Relaxed surfaces of BaCuScTe3 (Cmcm)

Miller indices refer to the conventional cell with roughly a = 4.3 Å, b = 14.6 Å, c = 11.1 Å. A slab's termination, or an adsorbate's site, needn't be the most stable one. Unless it was free, the lattice is the bulk crystal's, which may come from another functional.

A (130) slab (8 Ba, 8 Cu, 8 Sc and 24 Te atoms), relaxed in r2SCAN+rVV10 with the first 22 atoms held:
48
Lattice="9.7845 0 0 0 10.9879 0 0 0 28.0754" pbc="T T F"
Ba 6.793 8.241 11.596
Te 0.465 8.241 11.768
Te 4.092 6.068 12.091
Te 4.092 10.414 12.091
Sc 1.202 0 12.419
Sc 1.202 5.494 12.419
Te 8.096 0.574 12.747
Te 8.096 4.92 12.747
Te 1.938 2.747 13.07
Ba 5.395 2.747 13.243
Cu 9.176 2.747 13.702
Cu 0.151 8.241 14.374
Ba 3.932 8.241 14.833
Te 7.389 8.241 15.005
Te 1.231 6.068 15.328
Te 1.231 10.414 15.328
Sc 8.125 0 15.656
Sc 8.125 5.494 15.656
Te 5.235 0.574 15.984
Te 5.235 4.92 15.984
Te 8.862 2.747 16.307
Ba 2.534 2.747 16.479
Te 3.221 8.241 8.393
Cu 5.728 8.241 8.44
Ba 9.582 8.241 8.482
Te 6.864 6.028 8.735
Te 6.864 10.454 8.735
Sc 4.069 5.564 9.364
Sc 4.069 10.918 9.364
Te 1.199 0.56 9.492
Te 1.199 4.934 9.492
Te 4.753 2.747 9.663
Ba 8.286 2.747 9.885
Cu 2.257 2.747 10.459
Cu 3.024 8.241 11.014
Cu 6.303 2.747 17.061
Cu 7.07 8.241 17.616
Ba 1.041 8.241 18.191
Te 4.575 8.241 18.412
Te 8.129 6.054 18.584
Te 8.129 10.428 18.584
Sc 5.259 0.07 18.712
Sc 5.259 5.424 18.712
Te 2.463 0.534 19.341
Te 2.463 4.96 19.341
Cu 3.599 2.747 19.636
Ba 9.529 2.747 19.594
Te 6.106 2.747 19.683

A (011) slab (6 Ba, 6 Cu, 6 Sc and 18 Te atoms), relaxed in r2SCAN+rVV10:
36
Lattice="4.3199 0 0 0 18.3228 0 0 0 29.5977" pbc="T T F"
Te 2.16 5.015 8.513
Te 0 1.18 8.745
Cu 0 3.712 8.666
Te 2.16 9.845 9.653
Sc 2.16 2.515 10.191
Ba 0 6.978 10.374
Sc 0 11.645 10.533
Te 2.16 13.657 10.58
Ba 0 16.413 10.581
Te 0 3.749 11.971
Te 2.16 0.201 12.073
Cu 2.16 9.736 12.237
Cu 0 1.338 12.961
Te 2.16 7.284 13.153
Te 0 10.926 13.232
Te 0 15.682 14.04
Ba 2.16 3.797 14.661
Sc 0 8.439 14.799
Sc 2.16 17.6 14.799
Ba 2.16 13.081 14.937
Te 0 1.196 15.558
Te 0 5.952 16.365
Te 2.16 9.594 16.444
Cu 0 15.54 16.637
Cu 2.16 7.142 17.361
Te 2.16 16.676 17.525
Te 0 13.129 17.626
Ba 0 0.465 19.017
Te 2.16 3.221 19.018
Sc 0 5.233 19.064
Ba 0 9.9 19.223
Sc 2.16 14.363 19.406
Te 2.16 7.033 19.944
Cu 0 13.166 20.931
Te 0 15.697 20.853
Te 2.16 11.863 21.085

A (001) slab (4 Ba, 4 Cu, 4 Sc and 12 Te atoms), relaxed in r2SCAN+rVV10:
24
Lattice="4.3199 0 0 0 14.6626 0 0 0 26.7879" pbc="T T F"
Te 2.16 8.269 7.648
Cu 0 7.249 8.469
Ba 0 10.749 8.498
Te 2.16 13.032 9.712
Te 0 5.316 10.047
Sc 2.16 7.18 10.491
Sc 0 0.01 10.834
Te 2.16 1.961 11.071
Te 0 9.171 11.396
Cu 2.16 0.458 13.161
Ba 0 3.626 13.334
Te 2.16 6.311 13.379
Te 0 13.642 13.409
Ba 2.16 10.957 13.454
Cu 0 7.789 13.627
Te 2.16 1.84 15.392
Te 0 9.292 15.717
Sc 2.16 7.342 15.954
Sc 0 14.512 16.297
Te 2.16 12.647 16.741
Te 0 5.7 17.076
Ba 2.16 3.417 18.29
Cu 2.16 14.58 18.319
Te 0 0.938 19.14

A (131) slab (16 Ba, 16 Cu, 16 Sc and 48 Te atoms), relaxed in r2SCAN+rVV10 with the first 42 atoms held:
96
Lattice="11.8066 0 0 -4.7418 18.9858 0 0 0 28.2196" pbc="T T F"
Cu 6.879 2.801 12.103
Cu 4.508 12.294 12.103
Te 4.856 1.183 12.405
Te 0.976 2.433 12.406
Te 2.486 10.676 12.405
Te -1.395 11.926 12.406
Ba 5.299 8.594 12.544
Ba 2.928 18.087 12.544
Sc 3.532 3.831 12.557
Ba -0.605 8.561 12.571
Sc 1.161 13.324 12.557
Ba -2.976 18.054 12.571
Te 6.089 5.229 12.709
Te 2.208 6.479 12.71
Te 3.718 14.722 12.709
Te -0.163 15.972 12.71
Cu 0.186 4.861 13.011
Cu -2.185 14.354 13.011
Te 8.902 2.193 13.633
Te 6.531 11.686 13.633
Sc 8.645 5.108 14.11
Sc 6.274 14.601 14.11
Te 8.389 8.023 14.587
Te 6.018 17.516 14.587
Cu 5.299 5.355 15.208
Cu 2.928 14.848 15.208
Te 3.276 3.737 15.51
Te -0.605 4.987 15.511
Te 0.905 13.23 15.51
Te -2.976 14.48 15.511
Ba 6.089 1.655 15.649
Ba 3.718 11.148 15.649
Ba 0.186 1.622 15.676
Sc 1.952 6.385 15.662
Ba -2.185 11.115 15.676
Sc -0.419 15.878 15.662
Te 4.508 7.783 15.814
Te 0.628 9.033 15.815
Te 2.137 17.276 15.814
Te -1.743 18.526 15.815
Cu -1.395 7.415 16.116
Cu -3.766 16.908 16.116
Te -0.233 3.202 8.413
Te -2.665 12.56 8.391
Sc 0.117 0.569 8.454
Te 4.115 8.17 9.05
Te -2.088 18.905 9.075
Te 0.176 9.376 9.195
Te 1.696 17.712 9.158
Ba 1.326 6.239 9.428
Cu 8.263 0.398 9.472
Te 7.658 2.815 9.537
Ba 6.834 6.168 9.51
Cu 5.986 9.772 9.52
Te 5.213 12.138 9.514
Ba -1.272 15.311 9.511
Ba 4.314 15.281 9.517
Te 3.861 3.862 9.584
Sc 2.638 10.643 9.643
Te 1.439 13.342 9.61
Sc 5.24 1.301 9.673
Cu -0.691 11.754 9.844
Cu 1.789 2.36 9.885
Te 8.13 9.071 10.55
Te 5.693 18.541 10.472
Sc 7.883 11.962 10.798
Sc 10.178 2.685 11.06
Te 10.02 5.49 11.428
Te 7.583 15.017 11.488
Te 7.336 4.692 16.731
Te 4.9 14.219 16.792
Sc 4.742 17.024 17.16
Sc 7.036 7.747 17.421
Te 9.227 1.168 17.747
Te 6.79 10.638 17.67
Cu 1.324 17.349 18.335
Cu 3.804 7.955 18.376
Sc -2.127 18.408 18.547
Te 1.675 6.367 18.61
Sc 0.475 9.066 18.577
Te -0.747 15.847 18.635
Cu 11.398 0.325 18.748
Ba 4.385 4.398 18.708
Ba 10.606 4.428 18.702
Te 9.707 7.571 18.706
Cu 8.934 9.937 18.699
Ba 8.086 13.541 18.71
Te 7.262 16.894 18.682
Ba 1.787 13.47 18.792
Te 2.937 10.333 19.025
Te 5.201 0.804 19.145
Te 1.417 1.997 19.061
Te -1.002 11.539 19.17
Sc 7.738 0.154 19.765
Te 5.778 7.149 19.829
Te 3.347 16.507 19.807

A (130) slab (12 Ba, 12 Cu, 12 Sc and 36 Te atoms), relaxed in r2SCAN+rVV10 with the first 24 atoms held:
72
Lattice="9.7845 0 0 0 10.9879 0 0 0 34.549" pbc="T T F"
Cu 0.151 8.241 14.374
Ba 3.932 8.241 14.833
Te 7.389 8.241 15.005
Te 1.231 6.068 15.328
Te 1.231 10.414 15.328
Sc 8.125 0 15.656
Sc 8.125 5.494 15.656
Te 5.235 0.574 15.984
Te 5.235 4.92 15.984
Te 8.862 2.747 16.307
Ba 2.534 2.747 16.479
Cu 6.315 2.747 16.939
Cu 7.075 8.241 17.61
Ba 1.072 8.241 18.07
Te 4.528 8.241 18.242
Te 8.155 6.068 18.565
Te 8.155 10.414 18.565
Sc 5.265 0 18.893
Sc 5.265 5.494 18.893
Te 2.374 0.574 19.221
Te 2.374 4.92 19.221
Te 6.001 2.747 19.544
Ba 9.458 2.747 19.716
Cu 3.454 2.747 20.175
Te 3.256 8.241 8.428
Cu 5.761 8.241 8.488
Ba 9.613 8.241 8.509
Te 6.894 6.029 8.777
Te 6.894 10.453 8.777
Sc 4.106 5.583 9.444
Sc 4.106 10.899 9.444
Te 1.232 0.561 9.482
Te 1.232 4.933 9.482
Te 4.765 2.747 9.64
Ba 8.303 2.747 9.841
Cu 2.277 2.747 10.474
Cu 3.083 8.241 11.033
Ba 6.874 8.241 11.647
Te 0.529 8.241 11.792
Te 4.098 6.102 12.182
Te 4.098 10.38 12.182
Sc 1.162 0.037 12.386
Sc 1.162 5.456 12.386
Te 8.1 0.602 12.713
Te 8.1 4.892 12.713
Te 1.949 2.747 13.075
Ba 5.38 2.747 13.136
Cu 9.193 2.747 13.7
Cu 4.197 8.241 20.849
Ba 8.01 8.241 21.413
Te 1.656 8.241 21.474
Te 5.291 6.096 21.836
Te 5.291 10.386 21.836
Sc 2.444 5.531 22.163
Sc 2.444 10.95 22.163
Te 9.292 0.608 22.367
Te 9.292 4.886 22.367
Te 3.076 2.747 22.757
Ba 6.516 2.747 22.903
Cu 0.522 2.747 23.516
Cu 1.329 8.241 24.075
Ba 5.087 8.241 24.708
Te 8.625 8.241 24.91
Sc 9.284 0.089 25.106
Sc 9.284 5.405 25.106
Te 2.374 6.055 25.067
Te 2.374 10.427 25.067
Te 6.496 0.535 25.772
Te 6.496 4.959 25.772
Ba 3.777 2.747 26.04
Te 0.35 2.747 26.121
Cu 7.629 2.747 26.061
